Relaxed structures: P-4m2 AlInAs2(112) [zincblende (110)] on P63/mmc MoSe2(0001)

2 cells of AlInAs2(112) on 10 of MoSe2(0001), with [1-10] along [1-100]; the film is strained by −0.4% and −2.1% in the plane and +1.1% along its normal. The learned potential PET-MAD placed the film on the substrate, for up to three pairs of terminations. DFT then relaxed up to 6 Å on each side of the interface, with the rest of the substrate held and the rest of the film rigid, and the same atoms of each slab alone.

The interface (22 Al, 44 As, 22 In, 40 Mo and 80 Se atoms), relaxed in r2SCAN+rVV10:
208
Lattice="0 5.733 0 -16.5498 0 0 0 0 61.44" pbc="T T F"
Se -14.89 0.955 6.828
Se -11.58 0.955 6.828
Se -8.27 0.955 6.828
Se -4.96 0.955 6.828
Se -1.65 0.955 6.828
Se -16.545 3.822 6.828
Se -13.235 3.822 6.828
Se -9.925 3.822 6.828
Se -6.615 3.822 6.828
Se -3.305 3.822 6.828
Mo -16.547 1.91 8.482
Mo -13.237 1.91 8.482
Mo -9.927 1.91 8.482
Mo -6.617 1.91 8.482
Mo -3.307 1.91 8.482
Mo -14.892 4.777 8.482
Mo -11.582 4.777 8.482
Mo -8.272 4.777 8.482
Mo -4.962 4.777 8.482
Mo -1.652 4.777 8.482
Se -14.892 0.954 10.131
Se -11.582 0.954 10.131
Se -8.273 0.954 10.131
Se -4.963 0.954 10.131
Se -1.653 0.954 10.131
Se -16.547 3.821 10.131
Se -13.237 3.821 10.131
Se -9.928 3.821 10.131
Se -6.617 3.821 10.131
Se -3.308 3.821 10.131
Se -13.24 1.911 13.416
Se -9.93 1.911 13.416
Se -6.62 1.911 13.416
Se -3.31 1.911 13.416
Se 0 1.911 13.416
Se -14.895 4.777 13.416
Se -11.585 4.777 13.416
Se -8.275 4.777 13.416
Se -4.965 4.777 13.416
Se -1.655 4.777 13.416
Mo -14.895 0.956 15.075
Mo -11.585 0.956 15.075
Mo -8.275 0.956 15.075
Mo -4.965 0.956 15.075
Mo -1.655 0.956 15.075
Mo -13.24 3.822 15.075
Mo -9.93 3.822 15.075
Mo -6.62 3.822 15.075
Mo -3.31 3.822 15.075
Mo 0 3.822 15.075
Se -13.24 1.911 16.735
Se -9.93 1.911 16.735
Se -6.62 1.911 16.735
Se -3.31 1.911 16.735
Se 0 1.911 16.735
Se -14.895 4.777 16.735
Se -11.585 4.777 16.735
Se -8.275 4.777 16.735
Se -4.965 4.777 16.735
Se -1.655 4.777 16.735
Se -14.895 0.956 19.979
Se -11.585 0.956 19.979
Se -8.275 0.956 19.979
Se -4.965 0.956 19.979
Se -1.655 0.956 19.979
Se -13.24 3.822 19.979
Se -9.93 3.822 19.979
Se -6.62 3.822 19.979
Se -3.31 3.822 19.979
Se 0 3.822 19.979
Mo -13.24 1.911 21.638
Mo -9.93 1.911 21.638
Mo -6.62 1.911 21.638
Mo -3.31 1.911 21.638
Mo 0 1.911 21.638
Mo -14.895 4.777 21.638
Mo -11.585 4.777 21.638
Mo -8.275 4.777 21.638
Mo -4.965 4.777 21.638
Mo -1.655 4.777 21.638
Se -14.895 0.956 23.297
Se -11.585 0.956 23.297
Se -8.275 0.956 23.297
Se -4.965 0.956 23.297
Se -1.655 0.956 23.297
Se -13.24 3.822 23.297
Se -9.93 3.822 23.297
Se -6.62 3.822 23.297
Se -3.31 3.822 23.297
Se 0 3.822 23.297
Se -13.254 1.898 26.537
Se -9.946 1.89 26.529
Se -6.633 1.889 26.527
Se -3.32 1.895 26.537
Se -0.015 1.901 26.543
Se -8.289 4.74 26.544
Se -4.977 4.746 26.544
Se -14.909 4.763 26.547
Se -11.6 4.751 26.545
Se -1.667 4.76 26.549
Mo -14.908 0.949 28.195
Mo -11.598 0.936 28.188
Mo -8.289 0.928 28.178
Mo -4.98 0.933 28.184
Mo -1.669 0.944 28.199
Mo -13.254 3.801 28.204
Mo -9.946 3.79 28.204
Mo -6.632 3.788 28.205
Mo -3.321 3.799 28.206
Mo -0.013 3.806 28.207
Se -9.935 1.872 29.844
Se -6.64 1.868 29.841
Se -14.908 4.777 29.848
Se -13.244 1.887 29.856
Se -3.335 1.883 29.853
Se -0.014 1.894 29.867
Se -11.601 4.764 29.857
Se -8.291 4.756 29.855
Se -4.976 4.762 29.854
Se -1.666 4.771 29.859
As -14.504 3.316 32.952
As -6.203 3.322 32.974
As -10.6 3.101 33.133
As -2.306 3.107 33.132
In -8.441 4.458 33.614
In -0.166 4.473 33.648
Al -12.516 4.432 33.761
Al -4.222 4.436 33.778
As -12.457 0.549 35.317
As -4.179 0.557 35.325
In -14.611 2.027 35.264
Al -10.469 1.994 35.327
In -6.348 2.018 35.266
Al -2.196 2.003 35.331
As -8.495 0.539 35.477
As -0.215 0.558 35.494
As -10.393 3.396 37.377
As -2.118 3.402 37.38
As -14.712 3.37 37.54
As -6.439 3.367 37.54
In -12.563 4.839 37.508
Al -8.405 4.841 37.492
In -4.292 4.839 37.509
Al -0.129 4.843 37.497
As -8.326 0.537 39.488
As -0.051 0.537 39.488
Al -14.623 1.985 39.577
In -10.479 1.995 39.583
Al -6.348 1.985 39.577
In -2.205 1.995 39.583
As -12.641 0.545 39.671
As -4.366 0.545 39.671
As -14.547 3.404 41.59
As -6.272 3.404 41.59
Al -12.57 4.852 41.678
In -8.426 4.861 41.684
Al -4.295 4.852 41.678
In -0.151 4.861 41.684
As -10.587 3.412 41.772
As -2.312 3.412 41.772
As -12.494 0.537 43.691
As -4.219 0.537 43.691
In -14.648 1.995 43.785
Al -10.517 1.985 43.78
In -6.373 1.995 43.785
Al -2.242 1.985 43.78
As -8.534 0.545 43.873
As -0.259 0.545 43.873
As -10.441 3.404 45.792
As -2.166 3.404 45.792
In -12.594 4.861 45.886
Al -8.463 4.852 45.881
In -4.319 4.861 45.886
Al -0.188 4.852 45.881
As -14.756 3.412 45.974
As -6.481 3.412 45.974
As -8.387 0.537 47.893
As -0.112 0.537 47.893
Al -14.685 1.985 47.982
In -10.541 1.995 47.987
Al -6.41 1.985 47.982
In -2.266 1.995 47.987
As -12.702 0.545 48.075
As -4.427 0.545 48.075
As -14.602 3.364 50.02
As -6.327 3.364 50.02
Al -12.634 4.838 50.058
In -8.476 4.835 50.055
Al -4.359 4.838 50.058
In -0.201 4.835 50.055
As -10.646 3.393 50.195
As -2.371 3.393 50.195
As -12.559 0.559 52.052
As -4.284 0.559 52.052
As -8.595 0.534 52.248
As -0.321 0.534 52.248
In -14.723 2.015 52.305
Al -10.568 1.987 52.252
In -6.448 2.015 52.305
Al -2.293 1.987 52.252
In -12.623 4.438 53.849
Al -8.539 4.416 53.809
In -4.348 4.438 53.849
Al -0.264 4.416 53.809
As -10.474 3.107 54.438
As -2.199 3.107 54.438
As -14.826 3.305 54.623
As -6.551 3.305 54.623

The strained slab of P-4m2 AlInAs2(112) [zincblende (110)] alone (22 Al, 44 As and 22 In atoms), relaxed in r2SCAN+rVV10:
88
Lattice="0 5.733 0 -16.5498 0 0 0 0 35.84" pbc="T T F"
As -14.506 3.311 7.072
As -6.231 3.31 7.072
As -10.591 3.094 7.257
As -2.317 3.093 7.257
In -8.443 4.431 7.828
In -0.169 4.432 7.828
Al -12.518 4.405 7.912
Al -4.243 4.405 7.912
In -14.622 2.011 9.383
In -6.347 2.01 9.383
As -12.466 0.534 9.459
As -4.191 0.534 9.459
Al -10.485 1.986 9.454
Al -2.21 1.986 9.454
As -8.501 0.546 9.641
As -0.226 0.546 9.641
As -10.408 3.387 11.51
As -2.133 3.387 11.51
Al -8.417 4.83 11.64
Al -0.142 4.83 11.64
As -14.725 3.356 11.668
As -6.451 3.355 11.668
In -12.579 4.829 11.651
In -4.304 4.829 11.651
As -8.348 0.531 13.626
As -0.073 0.531 13.626
Al -14.646 1.979 13.714
In -10.502 1.988 13.72
Al -6.371 1.979 13.714
In -2.227 1.988 13.72
As -12.663 0.539 13.808
As -4.388 0.539 13.808
As -14.57 3.397 15.727
As -6.295 3.397 15.727
Al -12.593 4.845 15.816
Al -4.318 4.845 15.816
In -8.449 4.855 15.821
In -0.174 4.855 15.821
As -10.61 3.406 15.909
As -2.335 3.406 15.909
As -12.517 0.531 17.828
As -4.242 0.531 17.828
In -14.67 1.988 17.922
Al -10.539 1.979 17.917
In -6.395 1.988 17.922
Al -2.264 1.979 17.917
As -8.556 0.539 18.01
As -0.282 0.539 18.01
As -10.463 3.397 19.929
As -2.188 3.397 19.929
Al -8.486 4.845 20.018
Al -0.211 4.845 20.018
In -12.617 4.855 20.023
In -4.342 4.855 20.023
As -14.778 3.406 20.111
As -6.503 3.406 20.111
As -8.41 0.531 22.03
As -0.135 0.531 22.03
Al -14.707 1.979 22.119
In -10.563 1.988 22.124
Al -6.433 1.979 22.119
In -2.288 1.988 22.124
As -12.725 0.539 22.213
As -4.45 0.539 22.213
As -14.625 3.357 24.157
As -6.35 3.357 24.157
Al -12.656 4.831 24.195
In -8.499 4.828 24.193
Al -4.381 4.831 24.195
In -0.224 4.828 24.193
As -10.668 3.386 24.332
As -2.394 3.386 24.332
As -12.581 0.552 26.189
As -4.306 0.552 26.189
As -8.618 0.528 26.386
As -0.343 0.528 26.386
In -14.745 2.009 26.442
Al -10.59 1.981 26.389
In -6.471 2.009 26.442
Al -2.315 1.981 26.389
Al -8.561 4.409 27.946
Al -0.286 4.409 27.946
In -12.645 4.431 27.986
In -4.37 4.431 27.986
As -10.496 3.1 28.575
As -2.222 3.1 28.575
As -14.849 3.299 28.76
As -6.574 3.299 28.76
